Relaxed structures: Fm-3m DyH2(111) on C2/c Nb2O5(001)

8 cells of DyH2(111) on 3 of Nb2O5(001), with [3-2-1] along [1-30]; the film is strained by +0.9% and −0.1% in the plane and +0.1% along its normal. The learned potential PET-MAD placed the film on the substrate, for up to three pairs of terminations. DFT then relaxed up to 6 Å on each side of the interface, with the rest of the substrate held and the rest of the film rigid, and the same atoms of each slab alone.

The interface (32 Dy, 64 H, 42 Nb and 105 O atoms), relaxed in r2SCAN+rVV10:
243
Lattice="-7.3021 -6.385 0 7.3021 -6.385 0 0 0 44.8" pbc="T T F"
O -0.197 -12.45 7.099
O -2.631 -6.065 7.099
O 2.237 -6.065 7.099
O -5.023 -4.962 8.047
O -0.155 -4.962 8.047
O 4.713 -4.962 8.047
O -4.031 -8.228 8.253
O 0.837 -8.228 8.253
O -1.597 -1.843 8.253
Nb -3.565 -6.312 8.495
Nb 1.303 -6.312 8.495
Nb 6.171 -6.312 8.495
Nb 1.222 -10.023 8.843
Nb -1.212 -3.638 8.843
Nb 3.656 -3.638 8.843
O -0.355 -10.857 9.4
O -2.789 -4.472 9.4
O 2.079 -4.472 9.4
O -2.128 -6.971 9.805
O 2.74 -6.971 9.805
O 0.306 -0.587 9.805
O -2.739 -9.77 10.344
O 2.129 -9.77 10.344
O -0.305 -3.384 10.344
O -4.549 -5.982 10.753
O 0.319 -5.982 10.753
O 5.187 -5.982 10.753
O -0.501 -8.805 11.336
O 4.367 -8.805 11.336
O 1.933 -2.42 11.336
Nb -1.184 -10.632 11.431
Nb -6.053 -7.034 11.364
Nb -1.184 -7.034 11.364
Nb 3.684 -7.034 11.364
Nb -3.618 -4.247 11.431
Nb 1.25 -4.247 11.431
O 0.351 -11.604 12.06
O -2.083 -5.219 12.06
O 2.785 -5.219 12.06
O -2.715 -7.716 12.569
O 2.153 -7.716 12.569
O -0.281 -1.331 12.569
O -2.158 -10.604 12.928
O -4.592 -4.219 12.928
O 0.276 -4.219 12.928
O -5.22 -6.727 13.438
O -0.352 -6.727 13.438
O 4.516 -6.727 13.438
Nb 1.175 -11.314 14.095
O 0.486 -9.53 14.091
Nb -3.693 -7.746 14.087
Nb 1.175 -7.746 14.087
Nb -1.259 -4.928 14.095
Nb 3.609 -4.928 14.095
O -1.948 -3.145 14.091
O 2.92 -3.145 14.091
Nb -1.259 -1.361 14.087
O -0.352 -12.332 14.743
O -2.786 -5.947 14.743
O 2.082 -5.947 14.743
O -2.158 -8.455 15.253
O 2.71 -8.455 15.253
O 0.276 -2.07 15.253
O -5.144 -4.939 15.605
O -0.276 -4.939 15.605
O 4.592 -4.939 15.605
O -4.516 -7.447 16.116
O 0.352 -7.447 16.116
O 5.22 -7.447 16.116
O -0.486 -10.25 16.768
Nb -1.175 -8.466 16.764
Nb 3.693 -8.466 16.764
Nb -3.609 -5.649 16.772
Nb 1.259 -5.649 16.772
Nb 6.127 -5.649 16.772
O -2.92 -3.865 16.768
O 1.948 -3.865 16.768
Nb 1.259 -2.081 16.764
O -6.95 -6.667 17.42
O -2.082 -6.667 17.42
O 2.786 -6.667 17.42
O -2.71 -9.175 17.93
O 2.158 -9.175 17.93
O -0.276 -2.79 17.93
O -4.592 -5.659 18.283
O 0.276 -5.659 18.283
O 5.144 -5.659 18.283
O -5.22 -8.167 18.793
O -0.352 -8.167 18.793
O 4.516 -8.167 18.793
O 0.486 -10.97 19.445
Nb -3.693 -9.186 19.441
Nb 1.175 -9.186 19.441
Nb -6.127 -6.369 19.449
Nb -1.259 -6.369 19.449
Nb 3.609 -6.369 19.449
O -1.948 -4.585 19.445
O 2.92 -4.585 19.445
Nb -1.259 -2.801 19.441
O -2.786 -7.388 20.098
O 2.082 -7.387 20.098
O -0.352 -1.002 20.098
O -2.165 -9.891 20.568
O 0.264 -3.509 20.589
O 2.679 -9.88 20.682
O -5.116 -6.377 20.95
O 4.583 -6.367 20.985
O -0.276 -6.34 20.974
O 0.342 -8.878 21.47
O -2.089 -2.48 21.5
O 2.788 -2.491 21.488
O -0.392 -11.762 22.033
Nb 6.124 -7.115 22.05
Nb -1.152 -10.016 22.066
Nb -3.547 -7.1 22.074
Nb 1.231 -7.097 22.09
Nb 1.266 -3.554 22.085
O -2.898 -5.299 22.206
O 1.996 -5.317 22.163
Nb -3.635 -3.539 22.195
O -2.078 -8.13 22.833
O 0.385 -1.687 22.773
O 2.823 -7.996 22.899
O 4.641 -4.367 23.196
O -0.17 -4.313 23.293
O 2.251 -10.535 23.469
O 0.272 -7.151 23.629
O -4.561 -7.007 23.653
O 5.293 -6.976 23.778
O -0.375 -9.797 23.979
O -2.666 -3.148 24.107
O 2.02 -3.124 24.084
Nb 3.475 -4.178 24.575
Nb 1.205 -1.245 24.631
Nb 3.764 -7.664 24.689
Nb -1.208 -7.942 24.765
Nb -1.173 -4.124 24.786
Nb 1.22 -10.212 24.962
O 2.745 -5.983 25.016
O -2.8 -9.034 25.284
O -1.521 -6.043 25.27
O -6.339 -5.76 25.374
O -0.285 -2.446 25.359
O 2.709 -9.03 25.648
O 0.249 -8.619 25.882
O -5.281 -8.028 26.324
O 4.269 -7.234 26.596
H 2.151 -3.971 26.809
H -1.787 -3.875 26.8
H 1.625 -10.43 26.995
H -1.599 -10.316 27.21
H -3.39 -6.904 27.236
Dy 2.189 -5.999 27.296
Dy -3.459 -9.087 27.471
Dy -5.381 -6.117 27.54
Dy 0.325 -2.797 27.493
H 0.028 -0.669 27.453
H 0.263 -6.923 27.605
Dy -1.582 -5.913 27.612
Dy 3.781 -9.149 27.694
Dy 5.582 -5.992 27.837
Dy 0.061 -9.118 27.939
H 2.007 -8.096 28.382
H -3.529 -4.899 28.371
H 0.296 -4.829 28.375
H 3.733 -4.825 28.378
H -1.573 -1.908 28.448
H 0.167 -11.316 28.517
H -1.723 -8.024 28.513
H -5.262 -8.163 28.604
H 3.954 -7.062 29.181
H -3.484 -9.159 29.907
H 3.817 -9.223 29.928
H -5.315 -6.005 29.883
H -1.645 -5.969 29.905
H 1.976 -5.947 29.863
H 0.194 -2.762 29.881
H 5.73 -5.955 30.002
H 0.188 -9.101 30.126
Dy 3.82 -4.897 30.649
Dy 0.202 -11.269 30.733
Dy -5.3 -8.104 30.723
Dy -1.697 -8.095 30.749
Dy 2.05 -8.059 30.675
Dy -3.493 -4.885 30.667
Dy 0.183 -4.885 30.655
Dy -1.673 -1.735 30.665
H -1.658 -10.23 31.431
H 2.026 -10.183 31.424
H -3.496 -7.002 31.41
H 0.187 -7.007 31.399
H -1.659 -3.835 31.405
H 2.002 -3.849 31.395
H 0.157 -0.642 31.404
H 3.851 -7.014 31.475
H 0.176 -11.269 32.908
H -5.3 -8.076 32.908
H -1.649 -8.076 32.908
H 2.002 -8.076 32.908
H -3.475 -4.884 32.908
H 0.176 -4.884 32.908
H 3.827 -4.884 32.908
H -1.649 -1.691 32.908
Dy -1.648 -10.196 33.652
Dy 2.003 -10.196 33.652
Dy -3.473 -7.004 33.652
Dy 0.178 -7.004 33.652
Dy 3.829 -7.004 33.652
Dy -1.648 -3.811 33.652
Dy 2.003 -3.811 33.652
Dy 0.178 -0.619 33.652
H -3.475 -9.128 34.425
H 0.176 -9.128 34.425
H 3.827 -9.128 34.425
H -5.301 -5.936 34.425
H -1.65 -5.936 34.425
H 2.002 -5.936 34.425
H 5.652 -5.936 34.425
H 0.176 -2.743 34.425
H -1.652 -10.194 35.942
H 1.998 -10.194 35.942
H -3.478 -7.002 35.942
H 0.173 -7.001 35.942
H 3.824 -7.002 35.942
H -1.653 -3.809 35.942
H 1.998 -3.809 35.942
H 0.173 -0.617 35.942
Dy -3.474 -9.123 36.615
Dy 0.177 -9.123 36.615
Dy 3.828 -9.123 36.615
Dy -5.299 -5.931 36.615
Dy -1.648 -5.931 36.615
Dy 2.003 -5.931 36.615
Dy 5.654 -5.931 36.615
Dy 0.177 -2.738 36.615
H 0.179 -11.256 37.541
H -5.298 -8.064 37.541
H -1.647 -8.063 37.541
H 2.004 -8.063 37.541
H -3.472 -4.871 37.541
H 0.179 -4.871 37.541
H 3.83 -4.871 37.541
H -1.647 -1.679 37.541

The strained slab of Fm-3m DyH2(111) alone (32 Dy and 64 H atoms), relaxed in r2SCAN+rVV10:
96
Lattice="-7.3021 -6.385 0 7.3021 -6.385 0 0 0 24" pbc="T T F"
H -1.837 -10.188 6.706
H 1.814 -10.188 6.706
H -3.662 -6.996 6.706
H -0.011 -6.996 6.706
H 3.64 -6.996 6.706
H -1.837 -3.804 6.706
H 1.814 -3.804 6.706
H -0.011 -0.611 6.706
Dy -3.662 -9.121 7.648
Dy -0.011 -9.121 7.648
Dy 3.64 -9.121 7.648
Dy -5.488 -5.929 7.648
Dy -1.837 -5.929 7.648
Dy 1.814 -5.929 7.648
Dy 5.465 -5.929 7.648
Dy -0.011 -2.736 7.648
H -0.011 -11.241 8.25
H -1.837 -8.049 8.25
H 1.814 -8.049 8.25
H -3.663 -4.856 8.25
H -0.011 -4.856 8.25
H 3.64 -4.856 8.25
H -1.837 -1.664 8.25
H 1.814 -1.664 8.25
H -3.662 -9.108 9.792
H -0.011 -9.108 9.792
H 3.64 -9.108 9.792
H -5.487 -5.916 9.792
H -1.836 -5.916 9.792
H 1.815 -5.916 9.792
H 5.466 -5.916 9.792
H -0.011 -2.724 9.792
Dy -0.011 -11.232 10.513
Dy -1.836 -8.04 10.513
Dy 1.815 -8.04 10.513
Dy -3.662 -4.848 10.513
Dy -0.011 -4.848 10.513
Dy 3.64 -4.848 10.513
Dy -1.836 -1.655 10.513
Dy 1.815 -1.655 10.513
H -1.836 -10.166 11.283
H 1.815 -10.166 11.283
H -3.661 -6.974 11.283
H -0.01 -6.974 11.283
H 3.641 -6.974 11.283
H -1.836 -3.781 11.283
H 1.815 -3.781 11.283
H -0.01 -0.589 11.283
H -0.01 -11.223 12.751
H -1.836 -8.03 12.751
H 1.815 -8.03 12.751
H -3.661 -4.838 12.751
H -0.01 -4.838 12.751
H 3.641 -4.838 12.751
H -1.836 -1.645 12.751
H 1.815 -1.645 12.751
Dy -1.834 -10.15 13.494
Dy 1.817 -10.15 13.494
Dy -3.66 -6.958 13.494
Dy -0.009 -6.958 13.494
Dy 3.642 -6.958 13.494
Dy -1.834 -3.765 13.494
Dy 1.817 -3.765 13.494
Dy -0.009 -0.573 13.494
H -3.661 -9.082 14.268
H -0.011 -9.082 14.268
H 3.641 -9.082 14.268
H -5.487 -5.89 14.268
H -1.836 -5.89 14.268
H 1.815 -5.89 14.268
H 5.466 -5.89 14.268
H -0.011 -2.697 14.268
H -1.839 -10.148 15.784
H 1.812 -10.148 15.784
H -3.664 -6.956 15.784
H -0.013 -6.956 15.784
H 3.638 -6.956 15.784
H -1.839 -3.763 15.784
H 1.812 -3.763 15.784
H -0.013 -0.571 15.784
Dy -3.66 -9.078 16.457
Dy -0.009 -9.078 16.457
Dy 3.642 -9.078 16.457
Dy -5.486 -5.885 16.457
Dy -1.835 -5.885 16.457
Dy 1.817 -5.885 16.457
Dy 5.468 -5.885 16.457
Dy -0.009 -2.692 16.457
H -0.008 -11.21 17.384
H -1.833 -8.018 17.384
H 1.818 -8.018 17.384
H -3.659 -4.825 17.384
H -0.008 -4.825 17.384
H 3.643 -4.825 17.384
H -1.833 -1.633 17.384
H 1.818 -1.633 17.384
